Relaxed structures from a DFT study of Ti(CH3NCH2)(N(CH3)2) adsorbed on Al-terminated Al3Ti(110)

They can include metastable forms and reference structures, such as a clean host or a free molecule. Learned potentials proposed many of the starting structures, and made any amorphous part.

A slab (Al66C4H11N2Ti19, net moment 0.5 μB), relaxed in rev-vdW-DF2 with the first 48 atoms held:
102
Lattice="10.842 0 0 -2.7105 12.9145 0 0 0 25" pbc="T T F"
Al 1.355 2.152 6
Al 4.066 2.152 6
Al 6.776 2.152 6
Al 9.487 2.152 6
Al -1.355 6.457 6
Al 1.355 6.457 6
Al 4.066 6.457 6
Al 6.776 6.457 6
Al -1.355 10.762 6
Al 1.355 10.762 6
Al 4.066 10.762 6
Al 6.776 10.762 6
Al 0 0 7.355
Ti 2.711 0 7.355
Al 5.421 0 7.355
Ti 8.132 0 7.355
Ti 0 4.305 7.355
Al 2.71 4.305 7.355
Ti 5.421 4.305 7.355
Al 8.132 4.305 7.355
Al 0 8.61 7.355
Ti 2.711 8.61 7.355
Al 5.421 8.61 7.355
Ti 8.131 8.61 7.355
Al 1.355 2.152 8.71
Al 4.066 2.152 8.71
Al 6.776 2.152 8.71
Al 9.487 2.152 8.71
Al -1.355 6.457 8.71
Al 1.355 6.457 8.71
Al 4.066 6.457 8.71
Al 6.776 6.457 8.71
Al -1.355 10.762 8.71
Al 1.355 10.762 8.71
Al 4.066 10.762 8.71
Al 6.776 10.762 8.71
Ti 0 0 10.066
Al 2.711 0 10.066
Ti 5.421 0 10.066
Al 8.132 0 10.066
Al 0 4.305 10.066
Ti 2.71 4.305 10.066
Al 5.421 4.305 10.066
Ti 8.132 4.305 10.066
Ti 0 8.61 10.066
Al 2.711 8.61 10.066
Ti 5.421 8.61 10.066
Al 8.131 8.61 10.066
Al 1.361 2.161 11.378
Al 4.061 2.16 11.396
Al 6.774 2.154 11.4
Al 9.491 2.163 11.422
Al -1.355 6.451 11.409
Al 1.358 6.458 11.41
Al 4.071 6.466 11.411
Al 6.779 6.458 11.406
Al 4.062 10.75 11.409
Al 6.778 10.749 11.4
Al -1.353 10.756 11.399
Al 1.349 10.755 11.388
Ti 5.434 12.91 12.723
Ti 2.708 0.009 12.768
Ti 0.017 4.298 12.787
Ti 5.431 4.311 12.787
Ti 2.702 8.623 12.783
Ti 8.139 8.618 12.77
Al 2.731 4.339 12.948
Al 2.698 12.886 12.915
Al 0.002 0.049 12.98
Al 8.141 4.274 13.007
Al -0.003 8.595 12.951
Al 5.417 8.664 12.957
Al 6.759 2.108 14.039
Al 1.417 2.192 13.999
Al 4.08 2.152 14.047
Al -1.336 10.754 14.041
Al 1.308 10.761 14.023
Al -1.351 6.454 14.06
Al 1.36 6.466 14.064
Al 4.073 6.479 14.068
Al 6.787 6.476 14.054
Al 6.849 10.721 14.134
Al 9.551 2.219 14.206
Al 3.971 10.769 14.162
Ti 5.633 12.836 15.308
N 4.527 11.236 15.991
N 9.359 1.578 16.111
H 6.032 9.69 16.121
C 5.908 10.79 16.142
H 0.157 0.21 16.165
H 7.852 3.022 16.517
C 10.562 1.026 16.765
H 0.504 1.801 16.88
H 2.704 11.701 16.93
C 8.732 2.572 17.001
H 6.388 11.158 17.077
H 9.446 3.382 17.242
C 3.653 11.194 17.163
H 3.43 10.152 17.455
H 10.32 0.638 17.772
H 8.408 2.109 17.951
H 4.119 11.701 18.028

A slab (Al66C4H11N2Ti19, net moment 0.7 μB), relaxed in rev-vdW-DF2 with the first 48 atoms held:
102
Lattice="10.842 0 0 -2.7105 12.9145 0 0 0 25" pbc="T T F"
Al 1.355 2.152 6
Al 4.066 2.152 6
Al 6.776 2.152 6
Al 9.487 2.152 6
Al -1.355 6.457 6
Al 1.355 6.457 6
Al 4.066 6.457 6
Al 6.776 6.457 6
Al -1.355 10.762 6
Al 1.355 10.762 6
Al 4.066 10.762 6
Al 6.776 10.762 6
Al 0 0 7.355
Ti 2.711 0 7.355
Al 5.421 0 7.355
Ti 8.132 0 7.355
Ti 0 4.305 7.355
Al 2.71 4.305 7.355
Ti 5.421 4.305 7.355
Al 8.132 4.305 7.355
Al 0 8.61 7.355
Ti 2.711 8.61 7.355
Al 5.421 8.61 7.355
Ti 8.131 8.61 7.355
Al 1.355 2.152 8.71
Al 4.066 2.152 8.71
Al 6.776 2.152 8.71
Al 9.487 2.152 8.71
Al -1.355 6.457 8.71
Al 1.355 6.457 8.71
Al 4.066 6.457 8.71
Al 6.776 6.457 8.71
Al -1.355 10.762 8.71
Al 1.355 10.762 8.71
Al 4.066 10.762 8.71
Al 6.776 10.762 8.71
Ti 0 0 10.066
Al 2.711 0 10.066
Ti 5.421 0 10.066
Al 8.132 0 10.066
Al 0 4.305 10.066
Ti 2.71 4.305 10.066
Al 5.421 4.305 10.066
Ti 8.132 4.305 10.066
Ti 0 8.61 10.066
Al 2.711 8.61 10.066
Ti 5.421 8.61 10.066
Al 8.131 8.61 10.066
Al 1.353 2.142 11.432
Al 4.069 2.147 11.377
Al 6.774 2.149 11.394
Al 9.483 2.149 11.397
Al -1.355 6.468 11.428
Al 1.357 6.463 11.403
Al 4.067 6.46 11.397
Al 6.771 6.463 11.384
Al -1.356 10.764 11.418
Al 1.353 10.76 11.41
Al 4.066 10.762 11.408
Al 6.778 10.765 11.41
Ti -0.001 4.303 12.734
Ti 2.717 0.013 12.796
Ti 8.133 0.01 12.782
Ti 5.428 4.303 12.771
Ti 2.706 8.602 12.781
Ti 8.121 8.599 12.791
Al 2.721 4.256 12.914
Al 8.133 4.357 12.934
Al 2.717 12.89 12.946
Al 0.01 0.038 13.01
Al -0.007 8.569 13.001
Al 5.41 8.629 12.952
Al 4.109 2.127 14.003
Al 6.773 2.154 14.037
Al 9.445 2.162 14.041
Al 4.06 6.455 14.044
Al 6.726 6.479 14.023
Al 1.383 6.43 14.05
Al -1.358 10.761 14.071
Al 1.346 10.76 14.062
Al 4.064 10.761 14.068
Al 6.782 10.762 14.062
Al 1.404 2.16 14.237
Al 9.44 6.494 14.229
Ti -0.083 4.27 15.424
N 1.242 2.811 16.148
H 2.864 4.193 16.113
H 7.947 4.581 16.093
N -1.186 5.908 16.079
C 8.97 4.712 16.475
H -0.209 1.325 16.619
H -0.054 7.583 16.69
C 2.443 3.41 16.762
H 3.229 2.646 16.927
C 0.688 1.787 17.057
C -0.786 6.871 17.105
H 1.432 0.99 17.243
H 9.182 7.438 17.474
H 9.05 4.488 17.553
H 2.202 3.855 17.745
H 0.409 2.229 18.031
H -0.322 6.364 17.971

A slab (Al66C4H11N2Ti19, net moment 0.7 μB), relaxed in rev-vdW-DF2 with the first 48 atoms held:
102
Lattice="10.842 0 0 -2.7105 12.9145 0 0 0 25" pbc="T T F"
Al 1.355 2.152 6
Al 4.066 2.152 6
Al 6.776 2.152 6
Al 9.487 2.152 6
Al -1.355 6.457 6
Al 1.355 6.457 6
Al 4.066 6.457 6
Al 6.776 6.457 6
Al -1.355 10.762 6
Al 1.355 10.762 6
Al 4.066 10.762 6
Al 6.776 10.762 6
Al 0 0 7.355
Ti 2.711 0 7.355
Al 5.421 0 7.355
Ti 8.132 0 7.355
Ti 0 4.305 7.355
Al 2.71 4.305 7.355
Ti 5.421 4.305 7.355
Al 8.132 4.305 7.355
Al 0 8.61 7.355
Ti 2.711 8.61 7.355
Al 5.421 8.61 7.355
Ti 8.131 8.61 7.355
Al 1.355 2.152 8.71
Al 4.066 2.152 8.71
Al 6.776 2.152 8.71
Al 9.487 2.152 8.71
Al -1.355 6.457 8.71
Al 1.355 6.457 8.71
Al 4.066 6.457 8.71
Al 6.776 6.457 8.71
Al -1.355 10.762 8.71
Al 1.355 10.762 8.71
Al 4.066 10.762 8.71
Al 6.776 10.762 8.71
Ti 0 0 10.066
Al 2.711 0 10.066
Ti 5.421 0 10.066
Al 8.132 0 10.066
Al 0 4.305 10.066
Ti 2.71 4.305 10.066
Al 5.421 4.305 10.066
Ti 8.132 4.305 10.066
Ti 0 8.61 10.066
Al 2.711 8.61 10.066
Ti 5.421 8.61 10.066
Al 8.131 8.61 10.066
Al 1.36 2.15 11.396
Al 4.069 2.148 11.392
Al 6.772 2.146 11.378
Al 9.489 2.143 11.431
Al 1.355 6.466 11.428
Al 4.071 6.463 11.385
Al 6.774 6.46 11.395
Al 9.485 6.462 11.403
Al -1.355 10.763 11.406
Al 1.353 10.755 11.412
Al 4.066 10.763 11.413
Al 6.779 10.77 11.412
Ti 0 4.303 12.734
Ti 2.707 0.007 12.779
Ti 8.125 0.017 12.799
Ti 5.413 4.304 12.77
Ti 2.72 8.595 12.793
Ti 8.136 8.605 12.778
Al 8.121 4.255 12.915
Al 2.707 4.359 12.934
Al 2.7 12.886 12.949
Al -0.009 0.044 13.009
Al 0.005 8.563 13.001
Al 5.434 8.633 12.953
Al 6.73 2.128 14.004
Al 1.396 2.164 14.042
Al 4.068 2.152 14.034
Al 4.115 6.479 14.024
Al 6.782 6.457 14.042
Al 9.459 6.431 14.051
Al 1.352 10.747 14.068
Al -1.353 10.762 14.055
Al 4.066 10.761 14.069
Al 6.781 10.775 14.068
Al 9.436 2.159 14.239
Al 1.401 6.491 14.232
Ti 0.078 4.27 15.424
H 7.976 4.192 16.117
H 2.892 4.571 16.091
N 1.187 5.902 16.081
N 9.598 2.811 16.151
C 1.869 4.704 16.473
H 0.207 1.323 16.617
H 0.061 7.581 16.695
C 8.397 3.408 16.765
H 7.612 2.644 16.93
C 10.153 1.786 17.058
C 0.791 6.866 17.11
H 9.408 0.989 17.243
H 1.667 7.428 17.478
H 1.789 4.476 17.55
H 8.638 3.854 17.749
H -0.409 2.226 18.032
H 0.326 6.358 17.974

A slab (Al66C4H11N2Ti19), relaxed in rev-vdW-DF2 with the first 48 atoms held:
102
Lattice="10.842 0 0 -2.7105 12.9145 0 0 0 25" pbc="T T F"
Al 1.355 2.152 6
Al 4.066 2.152 6
Al 6.776 2.152 6
Al 9.487 2.152 6
Al -1.355 6.457 6
Al 1.355 6.457 6
Al 4.066 6.457 6
Al 6.776 6.457 6
Al -1.355 10.762 6
Al 1.355 10.762 6
Al 4.066 10.762 6
Al 6.776 10.762 6
Al 0 0 7.355
Ti 2.711 0 7.355
Al 5.421 0 7.355
Ti 8.132 0 7.355
Ti 0 4.305 7.355
Al 2.71 4.305 7.355
Ti 5.421 4.305 7.355
Al 8.132 4.305 7.355
Al 0 8.61 7.355
Ti 2.711 8.61 7.355
Al 5.421 8.61 7.355
Ti 8.131 8.61 7.355
Al 1.355 2.152 8.71
Al 4.066 2.152 8.71
Al 6.776 2.152 8.71
Al 9.487 2.152 8.71
Al -1.355 6.457 8.71
Al 1.355 6.457 8.71
Al 4.066 6.457 8.71
Al 6.776 6.457 8.71
Al -1.355 10.762 8.71
Al 1.355 10.762 8.71
Al 4.066 10.762 8.71
Al 6.776 10.762 8.71
Ti 0 0 10.066
Al 2.711 0 10.066
Ti 5.421 0 10.066
Al 8.132 0 10.066
Al 0 4.305 10.066
Ti 2.71 4.305 10.066
Al 5.421 4.305 10.066
Ti 8.132 4.305 10.066
Ti 0 8.61 10.066
Al 2.711 8.61 10.066
Ti 5.421 8.61 10.066
Al 8.131 8.61 10.066
Al 1.358 2.171 11.424
Al 4.067 2.152 11.385
Al 6.769 2.152 11.396
Al 9.472 2.166 11.403
Al -1.355 6.457 11.406
Al 1.356 6.456 11.412
Al 4.067 6.459 11.412
Al 6.78 6.458 11.411
Al -1.345 10.747 11.391
Al 6.766 10.748 11.416
Al 1.352 10.766 11.4
Al 4.054 10.77 11.392
Ti 2.686 0.012 12.807
Ti 8.114 0 12.775
Ti -0.005 4.302 12.772
Ti 5.426 4.309 12.779
Ti 2.715 8.609 12.776
Ti 8.134 8.61 12.754
Al 8.123 12.886 12.756
Al 5.405 0.005 12.942
Al 2.709 4.319 12.972
Al 8.135 4.309 12.97
Al 0.002 8.6 12.976
Al 5.428 8.607 12.984
Al 9.492 2.096 14.039
Al 4.083 2.158 14.003
Al 6.775 2.157 14.038
Al 1.375 10.758 14.035
Al 4.044 10.773 14.025
Al -1.354 6.458 14.06
Al 1.354 6.451 14.07
Al 4.067 6.457 14.068
Al 6.785 6.474 14.066
Al -1.309 10.747 14.098
Al 1.363 2.223 14.202
Al 6.728 10.799 14.174
Ti -2.388 12.874 15.343
N 7.27 11.295 15.993
H -2.043 9.773 16.135
N 1.107 1.697 16.163
C -2.201 10.867 16.188
H 2.51 0.096 16.312
H -0.278 3.266 16.453
H 3.144 1.643 16.845
C 2.222 1.027 16.85
H 5.445 11.868 16.859
C 0.521 2.749 17.003
H -1.757 11.227 17.145
C 6.397 11.407 17.161
H 1.286 3.497 17.281
H 6.191 10.414 17.597
H 1.962 0.78 17.895
H 0.096 2.33 17.934
H 6.855 12.033 17.951

A slab (Al66C4H11N2Ti19), relaxed in rev-vdW-DF2 with the first 48 atoms held:
102
Lattice="10.842 0 0 -2.7105 12.9145 0 0 0 25" pbc="T T F"
Al 1.355 2.152 6
Al 4.066 2.152 6
Al 6.776 2.152 6
Al 9.487 2.152 6
Al -1.355 6.457 6
Al 1.355 6.457 6
Al 4.066 6.457 6
Al 6.776 6.457 6
Al -1.355 10.762 6
Al 1.355 10.762 6
Al 4.066 10.762 6
Al 6.776 10.762 6
Al 0 0 7.355
Ti 2.711 0 7.355
Al 5.421 0 7.355
Ti 8.132 0 7.355
Ti 0 4.305 7.355
Al 2.71 4.305 7.355
Ti 5.421 4.305 7.355
Al 8.132 4.305 7.355
Al 0 8.61 7.355
Ti 2.711 8.61 7.355
Al 5.421 8.61 7.355
Ti 8.131 8.61 7.355
Al 1.355 2.152 8.71
Al 4.066 2.152 8.71
Al 6.776 2.152 8.71
Al 9.487 2.152 8.71
Al -1.355 6.457 8.71
Al 1.355 6.457 8.71
Al 4.066 6.457 8.71
Al 6.776 6.457 8.71
Al -1.355 10.762 8.71
Al 1.355 10.762 8.71
Al 4.066 10.762 8.71
Al 6.776 10.762 8.71
Ti 0 0 10.066
Al 2.711 0 10.066
Ti 5.421 0 10.066
Al 8.132 0 10.066
Al 0 4.305 10.066
Ti 2.71 4.305 10.066
Al 5.421 4.305 10.066
Ti 8.132 4.305 10.066
Ti 0 8.61 10.066
Al 2.711 8.61 10.066
Ti 5.421 8.61 10.066
Al 8.131 8.61 10.066
Al 4.069 2.146 11.395
Al 6.768 2.146 11.374
Al 9.487 2.147 11.425
Al 1.36 2.152 11.42
Al 1.359 6.471 11.421
Al 4.073 6.463 11.379
Al 6.772 6.46 11.401
Al 9.482 6.458 11.4
Al -1.355 10.762 11.407
Al 1.353 10.755 11.412
Al 4.066 10.762 11.413
Al 6.778 10.769 11.411
Ti -0.004 4.309 12.691
Ti 2.706 0.005 12.781
Ti 8.125 0.026 12.793
Ti 5.421 4.301 12.772
Ti 2.72 8.594 12.795
Ti 8.136 8.6 12.784
Al 2.705 4.343 12.937
Al 8.127 4.261 12.924
Al 2.699 12.887 12.948
Al -0.006 0.047 13.005
Al 0.008 8.559 13.014
Al 5.433 8.636 12.954
Al 6.731 2.129 14.008
Al 4.06 2.152 14.042
Al 4.112 6.477 14.006
Al 1.38 2.158 14.102
Al 9.452 6.432 14.052
Al 6.777 6.454 14.054
Al 1.351 10.746 14.068
Al -1.355 10.761 14.055
Al 4.068 10.763 14.07
Al 6.779 10.781 14.067
Al 9.466 2.17 14.238
Al 1.403 6.451 14.23
Ti -0.039 4.262 15.422
N 1.193 5.864 16.122
H 2.743 4.402 16.168
C 9.33 2.648 16.329
H 8.226 2.776 16.395
H -0.213 7.408 16.517
H 9.59 1.642 16.718
C 2.359 5.239 16.774
H 3.186 5.967 16.9
N 10.022 3.705 17.022
C 0.661 6.931 16.987
H 1.427 7.71 17.163
H 2.087 4.854 17.773
H 0.347 6.529 17.966
C 9.795 3.846 18.436
H 8.726 4.042 18.648
H -0.455 4.678 18.843
H 10.076 2.921 18.975
